Relaxed structures from a DFT study of interstitial H next to interstitial H in Al2O3 (R-3c)

They can include metastable forms and reference structures, such as a clean host or a free molecule. Learned potentials proposed many of the starting structures, and made any amorphous part.

A periodic cell (Al76H2O114, charge +2), relaxed in r2SCAN:
192
Lattice="4.7594 10.9914 -4.332 7.1392 -9.6175 -4.332 -11.8986 -1.3739 -4.332" pbc="T T T"
O -0.709 -1.488 -11.905
O 1.664 0.107 -11.907
O -0.929 1.357 -11.918
Al 0.012 -0.001 -11.069
Al 0.008 -2.749 -10.581
Al -2.374 1.372 -10.586
Al 2.367 1.383 -10.59
O -1.659 -5.385 -9.752
O -1.455 -0.006 -9.755
O 3.332 -0.014 -9.751
O -4.027 1.258 -9.752
O -1.652 2.859 -9.753
O -3.836 4.125 -9.751
O 0.918 4.106 -9.751
O -3.834 -4.127 -9.74
O 0.923 -4.121 -9.749
O -1.654 -2.862 -9.745
O 3.111 -2.86 -9.749
O -4.029 -1.259 -9.741
O 0.738 -1.263 -9.746
O 0.733 1.257 -9.745
O 5.47 1.26 -9.72
O 3.106 2.858 -9.745
O -1.632 5.39 -9.748
Al -2.34 6.937 -8.963
Al -4.769 -5.505 -8.933
Al -0.004 -5.492 -8.913
Al -2.377 -1.374 -8.925
Al 2.384 -1.38 -8.904
Al -4.756 2.748 -8.908
Al -0.006 2.737 -8.908
Al 4.751 2.773 -8.896
Al 7.14 -1.376 -8.69
Al -4.765 -8.261 -8.429
Al -2.388 -4.124 -8.407
Al 2.38 -4.126 -8.427
Al -4.759 0.006 -8.418
Al 0.012 -0.003 -8.428
Al 9.57 -0.007 -8.39
Al 4.733 0.06 -8.39
Al -2.385 4.13 -8.435
Al 2.376 4.115 -8.427
Al -4.75 8.239 -8.432
O -0.934 -9.595 -7.584
O -3.118 -8.358 -7.583
O -5.508 -6.784 -7.6
O -0.733 -6.753 -7.584
O -3.308 -5.514 -7.585
O 1.453 -5.49 -7.585
O -5.483 -4.26 -7.602
O -0.733 -4.233 -7.581
O 4.033 -4.238 -7.592
O -3.13 -2.651 -7.552
O 6.421 -2.655 -7.566
O 1.666 -2.634 -7.585
O -5.668 -1.358 -7.583
O -0.907 -1.389 -7.596
O 3.873 -1.372 -7.614
O 8.606 -1.359 -7.56
O -3.096 -0.116 -7.588
O 1.664 -0.111 -7.586
O 6.388 -0.114 -7.564
O -5.488 1.488 -7.583
O -0.726 1.476 -7.584
O 4.015 1.51 -7.57
O 8.771 1.456 -7.608
O -3.301 2.749 -7.586
O 1.452 2.757 -7.573
O 6.211 2.751 -7.581
O -5.488 4.008 -7.586
O -0.735 3.993 -7.585
O 4.026 4.024 -7.581
O 8.783 3.995 -7.582
O -7.867 5.611 -7.583
O -3.096 5.612 -7.583
O 1.656 5.629 -7.58
O -0.854 6.839 -7.595
O -5.672 6.867 -7.584
O -3.082 8.13 -7.586
Al -0.02 8.262 -6.852
Al -4.768 5.485 -6.752
Al -2.443 9.657 -6.76
Al -7.162 -6.881 -6.746
Al -2.375 -6.88 -6.746
Al 2.376 -6.847 -6.744
Al -4.83 -2.758 -6.716
Al 0.022 -2.763 -6.748
Al 4.745 -2.758 -6.733
Al 9.531 -2.756 -6.727
Al -7.139 1.377 -6.745
Al -2.382 1.379 -6.747
Al 2.371 1.382 -6.729
Al 7.134 1.389 -6.73
Al 0.008 5.417 -6.74
Al 4.782 5.488 -6.739
Al -4.783 -5.59 -6.337
Al -0.001 -5.498 -6.263
Al 4.754 -5.506 -6.255
Al -7.148 -1.375 -6.261
Al -2.305 -1.357 -6.33
Al 2.38 -1.366 -6.255
Al -9.521 2.741 -6.253
Al -4.761 2.742 -6.259
Al -0.006 2.729 -6.257
Al -2.427 6.807 -6.279
Al 7.144 6.88 -6.257
Al 2.338 -9.551 -6.246
Al 7.135 -1.374 -6.152
Al 4.754 2.753 -6.245
Al 2.455 6.861 -6.243
O -6.257 -2.76 -5.537
O 0.711 6.908 -5.532
O -1.502 8.296 -5.542
O 0.819 9.527 -5.514
O 3.104 -8.132 -5.41
O 0.92 -6.867 -5.418
O 5.675 -6.882 -5.417
O -1.651 -5.608 -5.415
O 3.106 -5.609 -5.418
O 7.862 -5.61 -5.427
O -4.027 -4.105 -5.431
O -8.788 -4.004 -5.419
O 0.723 -4.009 -5.417
O 5.483 -4.015 -5.429
O -1.475 -2.746 -5.409
O 3.3 -2.748 -5.431
O -8.796 -1.482 -5.415
O 0.726 -1.485 -5.422
O 5.482 -1.487 -5.407
O -3.95 -1.447 -5.427
O -6.408 0.107 -5.406
O -1.638 0.111 -5.424
O 3.108 0.12 -5.427
O -8.599 1.373 -5.418
O -3.844 1.362 -5.414
O 0.922 1.381 -5.412
O 5.681 1.375 -5.419
O -6.413 2.638 -5.417
O -1.653 2.634 -5.417
O 3.104 2.646 -5.409
O -4.032 4.233 -5.423
O 5.488 4.236 -5.415
O 0.728 4.263 -5.416
O -1.441 5.492 -5.41
O 3.303 5.496 -5.409
O 5.487 6.759 -5.421
O 3.107 8.37 -5.406
H -4.633 -4.047 -4.653
Al 4.752 -8.242 -4.569
Al -2.332 -4.138 -4.56
Al 2.382 -4.121 -4.578
H -3.706 -1.98 -4.636
Al -9.522 -0.001 -4.578
Al 0.006 0.008 -4.577
Al 4.75 0.008 -4.569
Al -2.396 4.107 -4.574
Al 2.385 4.123 -4.565
Al 4.783 8.241 -4.568
Al -4.791 0.014 -4.548
Al 2.374 -6.867 -4.089
Al 0.021 -2.738 -4.1
Al 4.752 -2.746 -4.085
Al -7.152 1.391 -4.103
Al -2.384 1.371 -4.098
Al 2.382 1.381 -4.085
Al -0.035 5.448 -4.058
Al 4.764 5.495 -4.084
O 1.653 -5.381 -3.253
O 3.837 -4.123 -3.254
O 1.654 -2.858 -3.255
O -3.118 -2.793 -3.262
O -0.712 -1.261 -3.253
O 4.008 -1.251 -3.288
O 1.458 0.007 -3.251
O -3.118 2.853 -3.253
O 1.642 2.87 -3.252
O 1.633 5.413 -3.278
O -0.923 -4.107 -3.243
O -5.515 -1.234 -3.202
O -3.312 -0.005 -3.245
O -5.501 1.273 -3.241
O -0.737 1.253 -3.245
O 4.03 1.269 -3.249
O -0.935 4.099 -3.246
O 3.829 4.129 -3.247
Al 2.385 -1.371 -2.417
Al -2.315 -1.321 -2.405
Al -0.005 2.736 -2.406
Al 0.021 0.004 -1.925
O 0.92 -1.373 -1.084
O -1.672 -0.127 -1.081
O 0.725 1.482 -1.082

A periodic cell (Al76H2O114), relaxed in r2SCAN:
192
Lattice="4.7594 10.9914 -4.332 7.1392 -9.6175 -4.332 -11.8986 -1.3739 -4.332" pbc="T T T"
O -0.729 -1.486 -11.911
O 1.651 0.11 -11.912
O -0.923 1.373 -11.91
Al 0 -0.001 -11.071
Al -0.003 -2.747 -10.588
Al -2.381 1.373 -10.588
Al 2.38 1.374 -10.588
O -1.65 -5.384 -9.746
O -3.838 -4.124 -9.749
O 0.915 -4.119 -9.746
O -1.652 -2.859 -9.746
O 3.106 -2.857 -9.749
O -4.03 -1.262 -9.747
O 0.727 -1.263 -9.748
O 5.486 -1.261 -9.747
O -1.459 0 -9.746
O 3.301 0 -9.748
O -4.031 1.262 -9.748
O 0.729 1.262 -9.748
O 5.488 1.263 -9.747
O -1.652 2.859 -9.749
O 3.109 2.859 -9.746
O -3.838 4.123 -9.749
O 0.921 4.122 -9.749
O -1.652 5.385 -9.747
Al -4.76 -5.495 -8.905
Al -0.001 -5.497 -8.905
Al -2.381 -1.374 -8.906
Al 2.378 -1.373 -8.908
Al 7.137 -1.36 -8.906
Al -4.76 2.748 -8.908
Al -0.001 2.748 -8.913
Al 4.759 2.748 -8.906
Al -2.38 6.87 -8.906
Al -4.759 -8.244 -8.414
Al -2.38 -4.122 -8.422
Al 2.365 -4.116 -8.422
Al -4.76 0 -8.423
Al 0 -0.001 -8.422
Al 4.758 0 -8.423
Al 9.519 0 -8.419
Al -2.383 4.122 -8.424
Al 2.38 4.123 -8.422
Al -4.76 8.243 -8.421
O -0.922 -9.619 -7.578
O -3.108 -8.355 -7.578
O -5.489 -6.758 -7.579
O -0.729 -6.758 -7.579
O -3.301 -5.496 -7.581
O 1.455 -5.496 -7.58
O -5.487 -4.233 -7.579
O -0.73 -4.234 -7.581
O 4.012 -4.225 -7.58
O -3.108 -2.637 -7.581
O 1.646 -2.636 -7.581
O 6.407 -2.622 -7.58
O -5.676 -1.377 -7.582
O -0.922 -1.373 -7.579
O 3.838 -1.375 -7.582
O 8.597 -1.372 -7.578
O -3.11 -0.112 -7.581
O 1.656 -0.119 -7.592
O 6.409 -0.106 -7.582
O -5.491 1.484 -7.582
O -0.734 1.487 -7.585
O 4.031 1.484 -7.581
O 8.788 1.486 -7.579
O -3.314 2.747 -7.594
O 1.458 2.744 -7.585
O 6.216 2.748 -7.581
O -5.488 4.014 -7.582
O -0.728 4.014 -7.587
O 4.028 4.009 -7.579
O 8.789 4.01 -7.582
O -7.869 5.609 -7.58
O -3.109 5.606 -7.579
O 1.654 5.617 -7.594
O -5.682 6.87 -7.581
O -0.923 6.871 -7.582
O -3.11 8.132 -7.581
Al -7.141 -6.87 -6.74
Al -2.379 -6.869 -6.739
Al 2.379 -6.869 -6.74
Al -4.758 -2.75 -6.739
Al -0.003 -2.75 -6.739
Al 4.757 -2.746 -6.738
Al 9.519 -2.749 -6.739
Al -7.136 1.374 -6.737
Al -2.392 1.378 -6.748
Al 2.383 1.364 -6.748
Al 7.139 1.376 -6.739
Al -4.762 5.498 -6.74
Al 0.007 5.504 -6.749
Al 4.761 5.494 -6.739
Al -2.381 9.617 -6.739
Al 2.378 -9.617 -6.257
Al -4.761 -5.495 -6.256
Al -0.001 -5.498 -6.256
Al -7.137 -1.376 -6.255
Al -2.381 -1.374 -6.256
Al 2.381 -1.377 -6.257
Al 7.141 -1.372 -6.256
Al -4.764 2.747 -6.259
Al 4.759 2.747 -6.256
Al -0.004 2.751 -6.275
Al -2.381 6.871 -6.256
Al 2.381 6.872 -6.257
Al 7.14 6.87 -6.256
Al 4.755 -5.486 -6.247
Al -9.507 2.744 -6.247
O 0.944 1.305 -5.465
O -1.724 2.651 -5.467
O 0.77 4.289 -5.468
O 3.11 -8.131 -5.417
O 0.922 -6.871 -5.414
O 5.68 -6.867 -5.411
O -1.65 -5.608 -5.417
O 3.107 -5.607 -5.414
O 7.872 -5.609 -5.41
O -8.79 -4.01 -5.414
O -4.031 -4.01 -5.417
O 0.729 -4.017 -5.414
O 5.482 -4.003 -5.403
O -1.459 -2.75 -5.417
O -6.217 -2.749 -5.414
O 3.3 -2.747 -5.414
O -8.791 -1.485 -5.416
O -4.031 -1.488 -5.415
O 0.731 -1.5 -5.415
O 5.492 -1.486 -5.414
O -6.411 0.108 -5.413
O -1.652 0.113 -5.411
O 3.126 0.102 -5.415
O -8.586 1.374 -5.401
O -3.854 1.364 -5.416
O 5.683 1.374 -5.415
O -6.409 2.637 -5.413
O 3.106 2.632 -5.411
O -4.047 4.239 -5.417
O 5.489 4.233 -5.417
O -1.458 5.497 -5.411
O 3.31 5.502 -5.415
O 0.726 6.78 -5.416
O 5.491 6.76 -5.414
O 3.108 8.353 -5.413
O 0.919 9.622 -5.414
Al 4.758 -8.245 -4.573
Al -2.381 -4.123 -4.576
Al 2.38 -4.122 -4.573
Al -9.517 -0.001 -4.572
Al -4.767 -0.006 -4.574
Al -0.002 -0.034 -4.569
Al 4.773 -0.007 -4.574
Al -2.412 4.139 -4.574
Al 2.397 4.132 -4.571
Al 4.758 8.243 -4.573
H 0.207 2.46 -4.343
H -0.208 3.036 -4.32
Al 2.379 -6.87 -4.09
Al 0.001 -2.763 -4.089
Al -4.759 -2.748 -4.091
Al 4.76 -2.749 -4.088
Al -7.14 1.373 -4.087
Al -2.398 1.363 -4.093
Al 2.411 1.357 -4.089
Al 0.001 5.529 -4.094
Al 4.766 5.502 -4.09
O -3.109 -2.858 -3.25
O 1.457 -0.002 -3.252
O -3.107 2.863 -3.252
O 1.651 5.382 -3.252
O 1.65 -5.385 -3.249
O -0.921 -4.127 -3.249
O 3.837 -4.123 -3.248
O 1.652 -2.862 -3.248
O -5.493 -1.265 -3.249
O -0.728 -1.284 -3.247
O 4.032 -1.265 -3.246
O -3.311 -0.007 -3.248
O -0.771 1.206 -3.195
O -5.49 1.263 -3.246
O 4.046 1.256 -3.247
O 1.723 2.845 -3.196
O 3.853 4.131 -3.247
O -0.945 4.19 -3.198
Al -2.382 -1.377 -2.406
Al 2.38 -1.375 -2.407
Al 0.003 2.744 -2.388
Al -0.008 -0.009 -1.914
O 0.922 -1.376 -1.081
O -1.655 -0.122 -1.069
O 0.727 1.481 -1.076
